Relaxed crystal structures

TiFeRuSi (P4/nmm), relaxed in r2SCAN:
{"group": "P4/nmm", "origin": 2, "cell": {"a": 4.114, "c": 5.81}, "sites": [["Fe", "2a", 0.75, 0.25, 0], ["Ru", "2b", 0.75, 0.25, 0.5], ["Ti", "2c", 0.25, 0.25, 0.2358], ["Si", "2c", 0.25, 0.25, 0.7569]]}

NaLiTlBi (P4/nmm), relaxed in r2SCAN:
{"group": "P4/nmm", "origin": 2, "cell": {"a": 5.203, "c": 7.531}, "sites": [["Li", "2a", 0.75, 0.25, 0], ["Na", "2b", 0.75, 0.25, 0.5], ["Tl", "2c", 0.25, 0.25, 0.2207], ["Bi", "2c", 0.25, 0.25, 0.7794]]}

NaLiTlSb (P4/nmm), relaxed in r2SCAN:
{"group": "P4/nmm", "origin": 2, "cell": {"a": 5.129, "c": 7.417}, "sites": [["Li", "2a", 0.75, 0.25, 0], ["Na", "2b", 0.75, 0.25, 0.5], ["Tl", "2c", 0.25, 0.25, 0.2192], ["Sb", "2c", 0.25, 0.25, 0.783]]}

ZrRuOsSi (P4/nmm), relaxed in r2SCAN:
{"group": "P4/nmm", "origin": 2, "cell": {"a": 4.383, "c": 6.2}, "sites": [["Os", "2a", 0.75, 0.25, 0], ["Ru", "2b", 0.75, 0.25, 0.5], ["Zr", "2c", 0.25, 0.25, 0.2582], ["Si", "2c", 0.25, 0.25, 0.7588]]}

NbFeRuAl (P4/nmm), relaxed in r2SCAN:
{"group": "P4/nmm", "origin": 2, "cell": {"a": 4.261, "c": 6.02}, "sites": [["Fe", "2a", 0.75, 0.25, 0], ["Ru", "2b", 0.75, 0.25, 0.5], ["Nb", "2c", 0.25, 0.25, 0.2371], ["Al", "2c", 0.25, 0.25, 0.7542]]}

NaLiInBi (P4/nmm), relaxed in r2SCAN:
{"group": "P4/nmm", "origin": 2, "cell": {"a": 5.153, "c": 7.517}, "sites": [["Li", "2a", 0.75, 0.25, 0], ["Na", "2b", 0.75, 0.25, 0.5], ["In", "2c", 0.25, 0.25, 0.2128], ["Bi", "2c", 0.25, 0.25, 0.7852]]}

KNaTlBi (P4/nmm), relaxed in r2SCAN:
{"group": "P4/nmm", "origin": 2, "cell": {"a": 5.647, "c": 8.147}, "sites": [["Na", "2a", 0.75, 0.25, 0], ["K", "2b", 0.75, 0.25, 0.5], ["Tl", "2c", 0.25, 0.25, 0.1946], ["Bi", "2c", 0.25, 0.25, 0.7936]]}

SrCaHgSn (P4/nmm), relaxed in r2SCAN:
{"group": "P4/nmm", "origin": 2, "cell": {"a": 5.546, "c": 7.824}, "sites": [["Ca", "2a", 0.75, 0.25, 0], ["Sr", "2b", 0.75, 0.25, 0.5], ["Hg", "2c", 0.25, 0.25, 0.226], ["Sn", "2c", 0.25, 0.25, 0.7695]]}

SrCaHgGe (P4/nmm), relaxed in r2SCANh:
{"group": "P4/nmm", "origin": 2, "cell": {"a": 5.378, "c": 7.568}, "sites": [["Ca", "2a", 0.75, 0.25, 0], ["Sr", "2b", 0.75, 0.25, 0.5], ["Hg", "2c", 0.25, 0.25, 0.2253], ["Ge", "2c", 0.25, 0.25, 0.7725]]}

SrCaAuSb (P4/nmm), relaxed in r2SCANh:
{"group": "P4/nmm", "origin": 2, "cell": {"a": 5.442, "c": 7.686}, "sites": [["Ca", "2a", 0.75, 0.25, 0], ["Sr", "2b", 0.75, 0.25, 0.5], ["Au", "2c", 0.25, 0.25, 0.2384], ["Sb", "2c", 0.25, 0.25, 0.772]]}

SrCaAuBi (P4/nmm), relaxed in r2SCANh:
{"group": "P4/nmm", "origin": 2, "cell": {"a": 5.495, "c": 7.792}, "sites": [["Ca", "2a", 0.75, 0.25, 0], ["Sr", "2b", 0.75, 0.25, 0.5], ["Au", "2c", 0.25, 0.25, 0.2448], ["Bi", "2c", 0.25, 0.25, 0.7718]]}

BaSrAuSb (P4/nmm), relaxed in r2SCANh:
{"group": "P4/nmm", "origin": 2, "cell": {"a": 5.706, "c": 8.083}, "sites": [["Sr", "2a", 0.75, 0.25, 0], ["Ba", "2b", 0.75, 0.25, 0.5], ["Au", "2c", 0.25, 0.25, 0.239], ["Sb", "2c", 0.25, 0.25, 0.7696]]}

BaSrHgSn (P4/nmm), relaxed in r2SCANh:
{"group": "P4/nmm", "origin": 2, "cell": {"a": 5.835, "c": 8.243}, "sites": [["Sr", "2a", 0.75, 0.25, 0], ["Ba", "2b", 0.75, 0.25, 0.5], ["Hg", "2c", 0.25, 0.25, 0.2245], ["Sn", "2c", 0.25, 0.25, 0.7706]]}

BaSrHgSn (P4/nmm), relaxed in r2SCAN:
{"group": "P4/nmm", "origin": 2, "cell": {"a": 5.825, "c": 8.238}, "sites": [["Sr", "2a", 0.75, 0.25, 0], ["Ba", "2b", 0.75, 0.25, 0.5], ["Hg", "2c", 0.25, 0.25, 0.2236], ["Sn", "2c", 0.25, 0.25, 0.7696]]}

BaSrHgSn (F-43m), relaxed in r2SCAN:
{"group": "F-43m", "cell": {"a": 8.257}, "sites": [["Sn", "4a", 0, 0, 0], ["Hg", "4b", 0.5, 0.5, 0.5], ["Sr", "4c", 0.25, 0.25, 0.25], ["Ba", "4d", 0.75, 0.75, 0.75]]}

BaSrHgSn (Amm2), relaxed in r2SCAN:
{"group": "Amm2", "cell": {"a": 4.913, "b": 4.905, "c": 12.378}, "sites": [["Ba", "2a", 0, 0, 0.135], ["Hg", "2a", 0, 0, 0.4204], ["Sr", "2b", 0.5, 0, 0.8592], ["Sn", "2b", 0.5, 0, 0.5633]]}
